Relaxed point defects in MnNi3 (Pm-3m)

Each is one defect in a periodic cell, named by the atoms that it adds and removes. Nearby atoms may have rearranged, and its site needn't be the most stable one. Unless it was free, the lattice is the bulk crystal's, which may come from another functional.

One interstitial H atom (HMn9Ni27, net moment 50.1 μB), relaxed in r2SCAN with the lattice free:
37
Lattice="10.6674 -3.5568 7.1121 3.5568 -7.1121 10.6674 10.6681 -10.6681 10.6681" pbc="T T T"
Ni 5.321 -3.572 5.321
Ni 5.321 -5.348 7.098
Ni 8.877 -7.127 8.869
Ni 7.1 -5.347 8.873
Ni 10.653 -5.347 8.873
Ni 8.878 -8.909 10.648
Mn 7.111 -7.137 10.64
Mn 10.644 -7.118 10.64
Ni 12.434 -10.71 12.429
Ni 7.103 -8.905 12.426
Ni 10.63 -8.906 12.428
H 12.433 -8.907 12.429
Ni 14.236 -8.907 12.43
Ni 12.432 -7.104 12.428
Ni 12.434 -12.462 14.207
Mn 10.645 -10.695 14.216
Mn 14.222 -10.696 14.218
Mn 17.756 -10.676 14.218
Ni 8.882 -8.907 14.208
Ni 12.434 -8.908 14.232
Ni 10.653 -12.463 15.987
Ni 14.213 -12.466 15.985
Ni 17.767 -12.467 15.985
Ni 12.431 -10.688 15.984
Ni 15.99 -10.687 15.988
Mn 14.221 -14.23 17.774
Mn 17.767 -14.241 17.763
Ni 12.43 -12.462 17.763
Ni 15.993 -12.463 17.762
Mn 14.203 -10.696 17.751
Ni 14.212 -16.018 19.541
Ni 15.992 -14.237 19.541
Ni 19.545 -14.241 19.537
Ni 15.99 -16.018 21.293
Ni 19.542 -16.018 21.317
Mn 17.778 -14.23 21.31
Ni 19.546 -17.797 23.097

One interstitial C atom (CMn16Ni48, net moment 89.2 μB), relaxed in r2SCAN with the lattice free:
65
Lattice="-7.1257 -7.1257 0 0 7.1257 -7.1257 0 -7.1257 -7.1257" pbc="T T T"
C -5.337 -5.34 -12.468
Mn -3.528 -3.53 -10.659
Ni -1.774 -1.777 -10.684
Mn -3.555 0.004 -10.686
Mn -0.021 -0.023 -10.659
Ni -5.337 -5.34 -10.618
Ni -7.122 -8.903 -8.905
Ni -5.337 -7.128 -8.894
Ni -3.549 -5.34 -8.894
Ni -5.337 -3.552 -8.894
Ni -1.774 -3.555 -8.905
Ni -3.553 -1.777 -8.905
Ni -1.774 0.002 -8.905
Ni 0.001 1.786 -8.894
Mn -0.021 -3.53 -7.152
Mn -3.528 -0.023 -7.152
Ni -5.337 -8.891 -7.13
Mn -7.119 -7.122 -7.125
Mn -3.555 -7.122 -7.125
Ni -5.337 -5.34 -7.122
Ni -1.786 -5.34 -7.13
Mn -7.119 -3.558 -7.125
Mn -3.555 -3.558 -7.125
Ni -5.337 -1.788 -7.13
Ni -1.774 -1.777 -7.127
Ni -1.763 1.786 -7.13
Ni -5.337 -10.615 -5.343
Ni -3.549 -8.891 -5.343
Ni -5.337 -7.119 -5.343
Ni -1.786 -7.128 -5.343
Ni -7.116 -5.34 -5.343
Ni -3.558 -5.34 -5.343
Ni -0.062 -5.34 -5.343
Ni -5.337 -3.56 -5.343
Ni -1.786 -3.552 -5.343
Ni -3.549 -1.788 -5.343
Ni 0.001 -1.766 -5.343
Ni -5.337 -0.065 -5.343
Ni -1.763 -0.002 -5.343
Ni -3.487 1.786 -5.343
Ni -1.763 3.574 -5.343
Ni 0.001 5.338 -5.343
Ni -5.337 -8.891 -3.555
Mn -7.119 -7.122 -3.561
Ni -5.337 -5.34 -3.563
Ni -1.786 -5.34 -3.555
Mn -7.119 -3.558 -3.561
Mn -3.555 -3.558 -3.561
Ni -5.337 -1.788 -3.555
Ni -1.774 -1.777 -3.558
Ni -1.763 1.786 -3.555
Mn -0.021 -3.53 -3.533
Mn -3.528 -0.023 -3.533
Ni -7.122 -8.903 -1.78
Ni -5.337 -7.128 -1.791
Ni -3.549 -5.34 -1.791
Ni -5.337 -3.552 -1.791
Ni -1.774 -3.555 -1.78
Ni -3.553 -1.777 -1.78
Ni -1.774 0.002 -1.78
Ni 0.001 1.786 -1.791
Ni -5.337 -5.34 -0.068
Mn -3.528 -3.53 -0.026
Ni -1.774 -1.777 -0.001
Mn -0.021 -0.023 -0.026

One interstitial B atom (BMn16Ni48, net moment 90 μB), relaxed in r2SCAN with the lattice free:
65
Lattice="-7.1297 -7.1297 0 0 7.1297 -7.1297 0 -7.1297 -7.1297" pbc="T T T"
B -5.34 -5.343 -12.475
Mn -7.124 -10.689 -10.692
Mn -3.541 -3.544 -10.676
Ni -1.775 -1.778 -10.689
Mn -3.557 0.004 -10.692
Mn -0.01 -0.012 -10.676
Ni -5.34 -5.343 -10.577
Ni -7.126 -8.908 -8.91
Ni -5.34 -7.136 -8.896
Ni -3.547 -5.343 -8.896
Ni -1.775 -3.557 -8.91
Ni -5.34 -3.549 -8.896
Ni -3.554 -1.778 -8.91
Ni -1.775 0.001 -8.91
Ni -0.004 1.787 -8.896
Ni -5.34 -8.893 -7.139
Mn -7.124 -7.126 -7.129
Mn -3.557 -7.126 -7.129
Ni -5.34 -5.343 -7.126
Ni -1.79 -5.343 -7.139
Mn -7.124 -3.559 -7.129
Mn -3.557 -3.559 -7.129
Mn -0.01 -3.544 -7.145
Ni -5.34 -1.792 -7.139
Ni -1.775 -1.778 -7.132
Mn -3.541 -0.012 -7.145
Ni -1.761 1.787 -7.139
Ni -5.34 -10.574 -5.346
Ni -3.547 -8.893 -5.346
Ni -5.34 -7.124 -5.346
Ni -1.79 -7.136 -5.346
Ni -7.121 -5.343 -5.346
Ni -3.559 -5.343 -5.346
Ni -0.109 -5.343 -5.346
Ni -5.34 -3.562 -5.346
Ni -1.79 -3.549 -5.346
Ni -3.547 -1.792 -5.346
Ni -0.004 -1.763 -5.346
Ni -5.34 -0.111 -5.346
Ni -1.761 -0.006 -5.346
Ni -3.442 1.787 -5.346
Ni -1.761 3.58 -5.346
Ni -0.004 5.338 -5.346
Ni -5.34 -8.893 -3.552
Mn -7.124 -7.126 -3.562
Ni -5.34 -5.343 -3.565
Ni -1.79 -5.343 -3.552
Mn -3.557 -3.559 -3.562
Ni -5.34 -1.792 -3.552
Ni -1.775 -1.778 -3.56
Ni -1.761 1.787 -3.552
Mn -0.01 -3.544 -3.546
Mn -3.541 -0.012 -3.546
Ni -7.126 -8.908 -1.781
Ni -5.34 -7.136 -1.795
Ni -3.547 -5.343 -1.795
Ni -1.775 -3.557 -1.781
Ni -5.34 -3.549 -1.795
Ni -3.554 -1.778 -1.781
Ni -1.775 0.001 -1.781
Ni -0.004 1.787 -1.795
Ni -5.34 -5.343 -0.114
Mn -3.541 -3.544 -0.015
Ni -1.775 -1.778 -0.002
Mn -0.01 -0.012 -0.015

One interstitial O atom (Mn16Ni48O, net moment 91.9 μB), relaxed in r2SCAN with the lattice free:
65
Lattice="-7.1587 -7.1249 0 0 7.1249 -7.1249 0 -7.1249 -7.1249" pbc="T T T"
Ni -3.556 -5.324 -12.452
Ni -1.787 -3.562 -12.463
Ni -0.019 -1.801 -12.452
Ni -5.366 -7.125 -12.349
Ni -5.366 -5.342 -10.683
Ni -1.787 -5.335 -10.69
Mn -7.152 -3.562 -10.69
Mn -3.581 -3.562 -10.69
Ni -1.787 -1.79 -10.69
Mn -3.559 0 -10.705
Mn -0.015 0 -10.675
Ni -7.154 -8.907 -8.91
Ni -5.366 -7.125 -8.907
Ni -7.154 -5.343 -8.91
Ni -3.579 -5.343 -8.91
Ni -0.019 -5.324 -8.929
Ni -5.366 -3.57 -8.911
Ni -1.787 -3.562 -8.918
Ni -3.556 -1.801 -8.929
Ni -1.772 0 -8.925
Ni -5.366 -12.346 -7.128
Ni -5.366 -8.904 -7.128
Mn -3.569 -7.125 -7.128
Mn -0.15 -7.125 -7.128
Ni -5.366 -5.346 -7.128
Ni -1.802 -5.327 -7.128
Mn -3.559 -3.577 -7.128
Mn -0.015 -3.547 -7.128
Ni -5.366 -1.904 -7.128
Ni -1.772 -1.797 -7.128
O -5.366 0 -7.128
Mn -3.424 0 -7.128
Mn -0.005 0 -7.128
Ni -1.772 1.797 -7.128
Mn -0.015 3.547 -7.128
Mn -3.559 3.577 -7.128
Ni -5.366 -10.68 -5.345
Ni -7.154 -8.907 -5.346
Ni -3.579 -8.907 -5.346
Ni -5.366 -7.125 -5.349
Ni -1.802 -7.125 -5.33
Ni -7.154 -5.343 -5.346
Ni -3.579 -5.343 -5.346
Ni -0.019 -5.324 -5.327
Ni -5.366 -3.57 -5.345
Ni -1.787 -3.562 -5.338
Ni -3.556 -1.801 -5.327
Ni -1.772 0 -5.33
Ni -5.366 -8.908 -3.573
Ni -5.366 -5.342 -3.573
Ni -1.787 -5.335 -3.565
Mn -7.152 -3.562 -3.565
Mn -3.581 -3.562 -3.565
Ni -5.366 -1.783 -3.558
Ni -1.787 -1.79 -3.565
Mn -3.559 0 -3.55
Mn -0.015 0 -3.58
Ni -5.366 -7.125 -1.907
Ni -3.556 -5.324 -1.804
Ni -5.366 -3.555 -1.786
Ni -1.787 -3.562 -1.793
Ni -3.579 -1.782 -1.785
Ni -0.019 -1.801 -1.804
Ni -1.802 0 -1.8
Ni -1.802 -1.797 -0.003

One interstitial N atom (Mn16NNi48, net moment 89.9 μB), relaxed in r2SCAN with the lattice free:
65
Lattice="-7.1404 -7.1181 0 0 7.1181 -7.1181 0 -7.1181 -7.1181" pbc="T T T"
Ni -5.353 -7.118 -12.389
Ni -3.548 -5.318 -12.439
Ni -0.017 -1.8 -12.439
Ni -1.789 0 -12.449
Ni -5.353 -5.34 -10.677
Mn -7.134 -3.559 -10.68
Mn -3.571 -3.559 -10.68
Ni -1.783 -1.785 -10.68
Mn -0.011 0 -10.667
Ni -7.136 -8.897 -8.899
Ni -5.353 -7.118 -8.898
Ni -7.136 -5.34 -8.899
Ni -3.57 -5.34 -8.899
Ni -0.017 -5.318 -8.921
Ni -5.353 -3.562 -8.9
Ni -1.783 -3.559 -8.906
Ni -3.548 -1.8 -8.921
Ni -1.776 0 -8.911
Ni -5.353 -12.386 -7.121
Ni -5.353 -8.895 -7.121
Mn -3.56 -7.118 -7.121
Mn -0.117 -7.118 -7.121
Ni -5.353 -5.341 -7.121
Ni -1.789 -5.328 -7.121
Mn -3.554 -3.572 -7.121
Mn -0.011 -3.546 -7.121
Ni -5.353 -1.85 -7.121
Ni -1.776 -1.79 -7.121
N -5.353 0 -7.121
Mn -3.448 0 -7.121
Mn -0.005 0 -7.121
Ni -1.776 1.79 -7.121
Mn -0.011 3.546 -7.121
Ni -1.789 5.328 -7.121
Ni -5.353 -10.674 -5.342
Ni -7.136 -8.897 -5.342
Ni -3.57 -8.897 -5.342
Ni -5.353 -7.118 -5.344
Ni -7.136 -5.34 -5.342
Ni -3.57 -5.34 -5.342
Ni -0.017 -5.318 -5.321
Ni -5.353 -3.562 -5.342
Ni -1.783 -3.559 -5.336
Ni -3.548 -1.8 -5.321
Ni -1.776 0 -5.331
Ni -1.783 3.559 -5.336
Ni -5.353 -8.897 -3.565
Mn -3.554 -7.118 -3.575
Ni -5.353 -5.34 -3.565
Ni -1.783 -5.333 -3.562
Mn -7.134 -3.559 -3.562
Mn -3.571 -3.559 -3.562
Ni -5.353 -1.779 -3.559
Ni -1.783 -1.785 -3.562
Mn -0.011 0 -3.575
Ni -1.783 1.785 -3.562
Mn -3.554 0 -3.549
Ni -5.353 -7.118 -1.853
Ni -3.548 -5.318 -1.803
Ni -5.353 -3.556 -1.781
Ni -1.783 -3.559 -1.788
Ni -3.57 -1.778 -1.781
Ni -0.017 -1.8 -1.803
Ni -1.789 0 -1.793
Mn -3.554 -3.546 -0.003
